Relaxed point defects in CaP2As (P-1)

Each is one defect in a periodic cell, named by the atoms that it adds and removes. Nearby atoms may have rearranged, and its site needn't be the most stable one. Unless it was free, the lattice is the bulk crystal's, which may come from another functional.

Ca in place of one P atom (As12Ca13P23, charge +1), loosely relaxed in r2SCAN:
48
Lattice="-3.2819 7.4533 5.4471 -1.9145 -9.3764 5.2505 11.4077 -0.0176 0.0233" pbc="T T T"
Ca 7.164 1.046 0.871
As 5.036 -0.852 2.046
As -0.59 -0.914 2.058
P 2.371 -2.964 2.668
P 8.053 -2.978 2.65
P 2.848 -0.769 2.698
P 8.595 -0.817 2.688
P 9.466 2.56 2.703
Ca 4.326 2.491 2.825
As 0.181 -2.861 3.33
As 5.826 -2.819 3.292
As 1.557 2.615 3.368
As 7.241 2.68 3.375
P 1.202 -6.022 4.549
Ca 3.858 -4.934 4.505
Ca -1.865 -4.804 4.542
Ca -0.395 0.759 4.479
P 6.777 -5.8 4.743
P 8.349 -0.274 4.77
P 2.623 -0.106 4.767
Ca 5.549 0.083 4.818
P -1.759 5.38 4.805
P 3.976 5.682 4.997
P 2.309 -7.655 5.393
P 7.922 -7.34 5.859
P -2.045 -1.847 5.861
P 3.594 -1.702 5.979
P -0.603 3.921 6.024
P 5.032 4.002 5.98
Ca -0.559 -8.222 6.058
Ca 6.639 -2.913 6.22
Ca 0.843 -2.508 6.247
Ca 2.307 3.039 6.197
Ca 7.992 3.069 6.24
As 0.294 0.965 7.387
As -1.058 -4.793 7.458
As 4.518 -4.622 7.468
As 6.056 1.068 7.539
P -1.965 0.977 7.847
P -2.396 -1.206 7.914
P -3.326 -4.635 7.988
P 3.318 -1.039 8.058
P 3.8 1.134 8.071
P 2.329 -4.149 8.153
As 6.796 -1.053 8.554
As 1.022 -0.899 8.723
Ca -0.929 -3.033 9.843
Ca 4.804 -2.937 9.875

Ca in place of one P atom (As12Ca13P23, charge +3), relaxed in r2SCAN:
48
Lattice="-3.2819 7.4533 5.4471 -1.9145 -9.3764 5.2505 11.4077 -0.0176 0.0233" pbc="T T T"
Ca 7.06 1.087 0.92
As -0.605 -0.901 2.079
As 5.062 -0.849 2.071
P 8.033 -3.014 2.635
P 2.376 -2.947 2.665
P 8.563 -0.86 2.659
P 2.86 -0.761 2.685
P 9.46 2.554 2.703
Ca 4.2 2.836 2.794
As 5.809 -2.865 3.234
As 0.171 -2.849 3.302
As 1.47 2.672 3.407
As 7.236 2.687 3.411
Ca 3.861 -4.937 4.44
Ca -1.868 -4.811 4.516
Ca -0.452 0.746 4.514
P 1.204 -6.023 4.578
P 8.279 -0.31 4.749
P 6.775 -5.797 4.757
P 2.6 -0.129 4.768
Ca 5.495 0.266 4.786
P -1.739 5.341 4.815
P 3.874 5.298 4.872
P 2.26 -7.647 5.485
P 7.86 -7.369 5.858
P -2.056 -1.833 5.855
P 3.636 -1.683 5.969
P -0.573 3.9 6.029
P 5.144 3.914 5.973
Ca -0.58 -8.197 6.103
Ca 6.638 -2.832 6.153
Ca 0.837 -2.467 6.187
Ca 2.308 2.893 6.225
Ca 8.058 3.006 6.262
As -1.102 -4.8 7.412
As 4.586 -4.681 7.418
As 0.297 0.899 7.395
As 6.111 0.985 7.566
P -2.379 -1.237 7.929
P -1.95 0.943 7.878
P -3.37 -4.624 7.978
P 2.628 -3.709 8.141
P 3.337 -1.03 8.054
P 3.867 1.147 8.103
As 6.823 -1.098 8.622
As 1.066 -0.948 8.73
Ca -0.936 -3.04 9.86
Ca 4.849 -2.923 9.942

Ca in place of one P atom (As12Ca13P23, charge -1), loosely relaxed in r2SCAN:
48
Lattice="-3.2819 7.4533 5.4471 -1.9145 -9.3764 5.2505 11.4077 -0.0176 0.0233" pbc="T T T"
As 5.036 -0.824 2.046
As -0.603 -0.862 2.066
P 8.059 -2.979 2.637
P 2.357 -2.964 2.672
P 2.842 -0.76 2.688
P 8.592 -0.799 2.695
P 9.463 2.566 2.703
Ca 4.274 2.421 2.902
As 0.154 -2.866 3.291
As 5.835 -2.84 3.265
As 7.229 2.683 3.329
As 1.505 2.595 3.359
Ca -0.382 0.77 4.52
P 1.058 -5.995 4.596
Ca 3.753 -4.981 4.552
Ca -1.822 -4.838 4.572
P 6.773 -5.802 4.722
P 8.364 -0.302 4.799
P 2.634 -0.114 4.761
Ca 5.577 0.042 4.805
P -1.791 5.373 4.836
P 3.99 5.682 4.975
P 2.264 -7.594 5.482
P 7.935 -7.324 5.858
P -1.999 -1.846 5.91
P 3.658 -1.73 5.917
Ca 5.214 -8.317 6.039
Ca -0.517 -8.212 6.037
P -0.581 3.937 6.033
P 5.048 3.999 5.97
Ca 6.668 -2.93 6.161
Ca 0.893 -2.541 6.243
Ca 2.29 3.016 6.175
Ca 8.015 3.039 6.209
As 0.308 1.01 7.428
As -1.083 -4.737 7.509
As 4.534 -4.574 7.478
As 6.055 1.066 7.527
P -2.388 -1.161 7.942
P -1.948 1.039 7.911
P -3.334 -4.607 8.018
P 3.32 -1.09 7.996
P 3.803 1.103 8.05
P 2.337 -4.222 8.128
As 6.781 -1.083 8.494
As 1.12 -0.938 8.687
Ca -0.936 -2.942 9.859
Ca 4.811 -2.937 9.883

As in place of one Ca atom (As13Ca11P24, charge +1), loosely relaxed in r2SCAN:
48
Lattice="-3.2819 7.4533 5.4471 -1.9145 -9.3764 5.2505 11.4077 -0.0176 0.0233" pbc="T T T"
As 1.869 0.823 1.272
As -0.615 -0.813 2.046
As 5.131 -0.844 2.11
P 2.328 -2.947 2.552
P 9.494 2.566 2.631
P 8.125 -2.982 2.668
P 8.555 -0.772 2.709
P 2.944 -0.79 2.75
P 3.852 2.735 2.789
As 1.54 2.63 3.107
As 0.113 -2.873 3.16
As 5.892 -2.913 3.221
As 7.275 2.661 3.272
Ca 9.539 -5.058 4.523
Ca 3.903 -4.76 4.455
Ca -0.475 0.709 4.601
Ca 5.302 0.752 4.616
P 6.694 -5.868 4.665
P 1.133 -5.715 4.729
P 2.493 -0.182 4.799
P 8.192 -0.206 4.796
P -1.763 5.356 4.76
P 3.945 5.376 4.892
P 7.903 -7.347 5.794
P 2.052 -7.31 5.945
P 3.652 -1.726 5.903
P -0.553 3.913 5.926
Ca 5.167 -8.287 6.02
P -2.033 -1.659 5.959
P 5.155 3.895 6.02
Ca 0.888 -2.701 6.061
Ca 6.609 -2.543 6.226
Ca 2.389 2.902 6.187
Ca 8.067 2.905 6.175
As -1.119 -4.665 7.374
As 4.597 -4.671 7.381
As 6.054 0.896 7.489
As 0.381 0.99 7.486
P -3.361 -4.601 7.937
P 2.389 -4.485 8.03
P 3.31 -1.179 8
P 3.813 1.003 8.042
P -2.358 -1.09 8.055
P -1.828 1.094 8.097
As 1.077 -1.098 8.557
As 6.894 -0.992 8.837
Ca -0.924 -3.04 9.882
Ca 4.844 -3.024 9.898

As in place of one Ca atom (As13Ca11P24, charge +3), loosely relaxed in r2SCAN:
48
Lattice="-3.2819 7.4533 5.4471 -1.9145 -9.3764 5.2505 11.4077 -0.0176 0.0233" pbc="T T T"
Ca 7.105 0.949 0.8
As -0.53 -0.82 2.126
As 5.095 -0.949 2.16
P 8.108 -2.999 2.601
P 2.393 -3.008 2.664
P 2.848 -0.824 2.693
P 8.625 -0.826 2.681
P 3.844 2.617 2.681
P 9.593 2.594 2.712
As 1.544 2.675 3.049
As 5.89 -2.959 3.225
As 0.169 -2.891 3.199
As 7.338 2.638 3.2
Ca -1.892 -4.644 4.515
Ca 3.903 -4.849 4.576
Ca -0.424 0.741 4.603
Ca 5.317 0.716 4.608
P 6.858 -5.857 4.737
Ca 6.735 6.311 4.737
Ca 0.951 6.377 4.748
P 0.984 -5.972 4.752
P 2.55 -0.229 4.795
P 8.215 -0.237 4.759
P -1.745 5.344 4.82
P 3.939 5.337 4.823
As -0.85 -7.55 5.563
P 2.252 -7.353 5.841
P 7.996 -7.376 5.838
P -2.076 -1.729 5.921
P 3.678 -1.725 5.963
P -0.578 3.869 5.981
P 5.124 3.856 5.965
Ca 6.579 -2.658 6.147
Ca 0.906 -2.609 6.136
Ca 2.367 2.918 6.159
Ca 8.059 2.909 6.168
As -1.063 -4.573 7.459
As 4.659 -4.64 7.456
As 6.076 0.938 7.552
As 0.337 0.964 7.557
P -3.32 -4.58 7.984
P 2.404 -4.586 7.967
P -2.337 -1.189 8.022
P -1.918 0.99 8.028
P 3.336 -1.159 8.065
P 3.835 1.013 8.08
As 1.096 -1.077 8.639
As 6.824 -1.067 8.705

As in place of one Ca atom (As13Ca11P24, charge -1), loosely relaxed in r2SCAN:
48
Lattice="-3.2819 7.4533 5.4471 -1.9145 -9.3764 5.2505 11.4077 -0.0176 0.0233" pbc="T T T"
Ca 6.999 0.942 0.81
As -0.595 -0.881 2.178
As 5.099 -0.882 2.206
P 2.403 -2.972 2.65
P 3.786 2.585 2.648
P 8.084 -3.053 2.675
P 2.853 -0.769 2.704
P 9.553 2.516 2.713
P 8.575 -0.875 2.771
As 5.831 -3.014 3.145
As 1.516 2.61 3.088
As 0.165 -2.962 3.228
As 7.312 2.634 3.227
Ca 3.967 -4.899 4.53
Ca -1.65 -4.97 4.56
Ca -0.409 0.689 4.612
Ca 5.284 0.763 4.606
P 1.264 -5.678 4.724
P 6.89 -5.848 4.75
P 8.175 -0.268 4.842
P 2.541 -0.24 4.815
P -1.813 5.285 4.779
Ca 6.79 6.403 4.785
Ca 0.818 6.509 4.828
P 3.948 5.358 4.879
As -1.237 -7.73 5.575
P 7.835 -7.53 5.841
P 2.304 -7.276 5.824
P -2.03 -1.671 6.046
P 3.748 -1.712 5.967
P -0.534 3.915 5.987
P 5.168 3.884 6.013
Ca 6.651 -2.761 6.069
Ca 0.988 -2.739 6.109
Ca 2.375 2.891 6.052
Ca 8.107 2.948 6.164
As 4.646 -4.607 7.512
As 0.429 0.983 7.475
As 6.063 1.049 7.454
As -1.052 -4.543 7.563
P -3.316 -4.639 7.966
P 2.395 -4.597 8.046
P 3.386 -1.151 8.052
P -2.335 -1.007 8.102
P 3.843 1.061 8.077
P -1.793 1.174 8.098
As 1.141 -1.1 8.572
As 6.783 -0.99 8.559

As in place of one Ca atom (As13Ca11P24, charge -3), loosely relaxed in r2SCAN:
48
Lattice="-3.2819 7.4533 5.4471 -1.9145 -9.3764 5.2505 11.4077 -0.0176 0.0233" pbc="T T T"
As -0.572 -0.883 2.184
As 5.111 -0.813 2.216
P 2.359 -2.987 2.621
P 9.488 2.482 2.568
P 8.103 -3.011 2.677
P 2.865 -0.786 2.698
P 8.57 -0.821 2.705
P 3.842 2.654 2.688
As 5.835 -2.967 3.145
As 0.119 -3.03 3.208
As 1.598 2.645 3.188
As 7.263 2.621 3.224
Ca 3.917 -4.781 4.534
Ca -0.394 0.759 4.562
P 6.61 -5.775 4.669
Ca 5.267 0.802 4.663
P 1.268 -5.684 4.754
P 2.513 -0.239 4.791
P 8.189 -0.228 4.795
P -1.924 5.099 4.761
Ca 6.859 6.515 4.809
Ca -1.638 -5.511 4.867
P 4.018 5.412 4.919
Ca 0.324 6.803 5.067
As -0.816 -8.347 5.298
P 7.783 -7.38 5.706
P 2.432 -7.171 5.869
P 3.741 -1.7 5.938
P -1.973 -1.644 5.916
Ca 5.098 -8.387 5.964
Ca 6.73 -2.841 5.998
P -0.543 3.87 5.977
P 5.225 3.896 6.019
Ca 0.952 -2.782 6.056
Ca 2.382 3.028 6.062
Ca 8.077 2.878 6.156
As 0.42 1.025 7.461
As 4.696 -4.564 7.555
As 6.044 1.079 7.556
As -1.031 -4.498 7.736
P -3.314 -4.696 7.962
P 3.341 -1.104 8.014
P -2.297 -1.027 7.971
P 3.776 1.112 8.049
P 2.438 -4.537 8.087
P -1.793 1.172 8.105
As 1.074 -1.127 8.489
As 6.853 -1.085 8.453

P in place of one Ca atom (As12Ca11P25, charge +1), loosely relaxed in r2SCAN:
48
Lattice="-3.2819 7.4533 5.4471 -1.9145 -9.3764 5.2505 11.4077 -0.0176 0.0233" pbc="T T T"
P 2.002 0.851 1.38
As -0.601 -0.781 2.062
As 5.133 -0.841 2.089
P 2.317 -2.908 2.537
P 9.485 2.549 2.619
P 8.127 -2.979 2.668
P 8.566 -0.773 2.709
P 2.948 -0.737 2.739
P 3.87 2.759 2.829
As 1.545 2.584 3.084
As 0.103 -2.864 3.152
As 5.889 -2.91 3.212
As 7.268 2.655 3.266
Ca 9.539 -5.095 4.511
Ca 3.897 -4.727 4.454
Ca -0.485 0.717 4.624
Ca 5.311 0.742 4.606
P 6.682 -5.872 4.659
P -1.765 5.352 4.735
P 1.131 -5.745 4.756
P 2.491 -0.163 4.8
P 8.19 -0.211 4.798
P 3.946 5.389 4.906
P 7.895 -7.357 5.781
P 3.639 -1.73 5.883
P -0.554 3.925 5.921
Ca 5.169 -8.302 6.012
P 2.014 -7.346 6
P -2.026 -1.656 5.961
P 5.161 3.901 6.021
Ca 0.872 -2.713 6.052
Ca 6.614 -2.542 6.222
Ca 2.398 2.898 6.187
Ca 8.066 2.903 6.172
As -1.123 -4.707 7.356
As 4.596 -4.67 7.384
As 6.044 0.892 7.46
As 0.382 0.999 7.501
P -3.366 -4.624 7.922
P 2.39 -4.466 8.041
P 3.297 -1.181 7.981
P 3.809 0.997 8.038
P -2.372 -1.089 8.054
P -1.826 1.088 8.115
As 1.064 -1.103 8.552
As 6.881 -0.989 8.822
Ca -0.935 -3.056 9.858
Ca 4.854 -2.998 9.91

P in place of one Ca atom (As12Ca11P25, charge -1), loosely relaxed in r2SCAN:
48
Lattice="-3.2819 7.4533 5.4471 -1.9145 -9.3764 5.2505 11.4077 -0.0176 0.0233" pbc="T T T"
Ca 6.994 0.929 0.815
As -0.59 -0.872 2.199
As 5.094 -0.883 2.215
P 2.395 -2.965 2.669
P 8.093 -3.039 2.7
P 2.849 -0.763 2.716
P 9.581 2.508 2.698
P 3.797 2.592 2.683
P 8.588 -0.862 2.803
As 5.844 -2.994 3.194
As 1.566 2.64 3.209
As 7.339 2.629 3.217
As 0.157 -2.95 3.254
Ca -1.662 -4.982 4.577
Ca 3.949 -4.896 4.557
Ca -0.39 0.703 4.617
Ca 5.286 0.773 4.603
P 6.871 -5.833 4.745
P 1.246 -5.686 4.764
P 2.547 -0.232 4.828
P -1.814 5.284 4.782
Ca 6.793 6.416 4.807
Ca 0.824 6.494 4.83
P 8.183 -0.249 4.874
P 3.968 5.381 4.894
P -1.406 -7.735 5.426
P 7.827 -7.535 5.795
P 2.314 -7.266 5.854
P 3.743 -1.708 5.981
P -0.537 3.923 6.008
P 5.17 3.9 6.035
Ca 6.639 -2.76 6.103
Ca 0.984 -2.745 6.138
P -2.059 -1.669 6.102
Ca 2.377 2.929 6.107
Ca 8.109 2.966 6.175
As 4.668 -4.6 7.532
As 0.411 0.996 7.493
As 6.047 1.077 7.45
As -1.04 -4.57 7.564
P -3.298 -4.647 7.97
P 2.417 -4.591 8.067
P 3.376 -1.143 8.063
P 3.825 1.074 8.075
P -1.808 1.193 8.131
P -2.346 -0.981 8.152
As 1.13 -1.089 8.584
As 6.748 -0.939 8.605

P in place of one Ca atom (As12Ca11P25, charge -3), loosely relaxed in r2SCAN:
48
Lattice="-3.2819 7.4533 5.4471 -1.9145 -9.3764 5.2505 11.4077 -0.0176 0.0233" pbc="T T T"
P 0.652 0.877 1.944
As -0.761 -1.206 1.958
As 5.163 -0.841 2.162
P 2.411 -2.872 2.635
P 3.926 2.675 2.625
P 8.039 -3.112 2.659
P 8.463 -0.916 2.681
P 2.931 -0.689 2.71
P 9.573 2.611 2.845
As 1.639 2.783 3.112
As 5.802 -3.013 3.187
As 7.298 2.725 3.244
As 0.185 -3.02 3.29
Ca 3.891 -4.827 4.479
Ca -0.452 0.547 4.486
Ca -1.841 -5.374 4.62
Ca 5.286 0.821 4.556
P 1.164 -5.75 4.72
P 6.635 -5.766 4.687
P 8.144 -0.277 4.766
P 2.539 -0.194 4.812
P -1.748 5.438 4.812
P 4.005 5.411 4.858
P 2.378 -7.233 5.807
Ca 5.34 -8.207 5.975
P -2.034 -1.665 5.969
P 3.716 -1.683 5.962
P 5.087 3.821 5.98
P -0.55 3.985 6.003
Ca 0.953 -2.709 6.109
Ca 6.65 -2.702 6.081
Ca 2.326 2.887 6.095
P 8.405 -7.551 6.18
Ca 8.056 3.03 6.18
As 4.686 -4.545 7.442
As 0.325 1.011 7.406
As 5.99 1.013 7.396
As -1.08 -4.442 7.452
P -3.322 -4.553 8.006
P 2.453 -4.512 8.009
P 3.345 -1.083 8.039
P -2.398 -1.022 8.029
P 3.757 1.13 8.076
P -1.872 1.162 8.066
As 1.094 -1.054 8.527
As 6.803 -0.938 8.634
Ca 4.923 -2.894 9.869
Ca -1.004 -2.807 10.019

P in place of one Ca atom (As12Ca11P25, charge -2, atomic moments summing to 0.5 μB), loosely relaxed in r2SCAN:
48
Lattice="-3.2819 7.4533 5.4471 -1.9145 -9.3764 5.2505 11.4077 -0.0176 0.0233" pbc="T T T"
P 0.617 0.883 1.746
As -0.679 -1.133 2.001
As 5.165 -0.834 2.122
P 2.447 -2.888 2.621
P 3.875 2.619 2.628
P 8.098 -3.029 2.688
P 8.507 -0.814 2.731
P 2.948 -0.707 2.702
P 9.55 2.596 2.806
As 1.58 2.718 3.147
As 5.85 -2.974 3.204
As 0.224 -3.004 3.28
As 7.29 2.703 3.26
Ca 3.889 -4.813 4.476
Ca -0.408 0.632 4.526
Ca 5.301 0.763 4.542
Ca -1.849 -5.325 4.584
P 1.154 -5.75 4.724
P 6.632 -5.732 4.676
P 2.556 -0.209 4.802
P 8.201 -0.221 4.816
P -1.761 5.401 4.817
P 3.966 5.384 4.86
P 2.325 -7.267 5.81
Ca 5.297 -8.171 5.975
P -2.02 -1.665 5.985
P 3.703 -1.705 5.972
P 5.16 3.905 6.015
P -0.535 3.96 5.989
P 8.327 -7.504 6.086
Ca 0.94 -2.721 6.128
Ca 6.647 -2.693 6.111
Ca 2.378 2.918 6.122
Ca 8.092 2.961 6.173
As 4.638 -4.586 7.441
As 0.342 1.013 7.425
As 5.988 1.005 7.385
As -1.106 -4.525 7.455
P -3.347 -4.572 8.005
P 2.409 -4.56 8.019
P 3.338 -1.087 8.045
P -2.402 -1.033 8.041
P -1.862 1.146 8.082
P 3.76 1.13 8.073
As 1.089 -1.053 8.543
As 6.793 -0.942 8.644
Ca 4.886 -2.925 9.874
Ca -1.02 -2.824 10.006
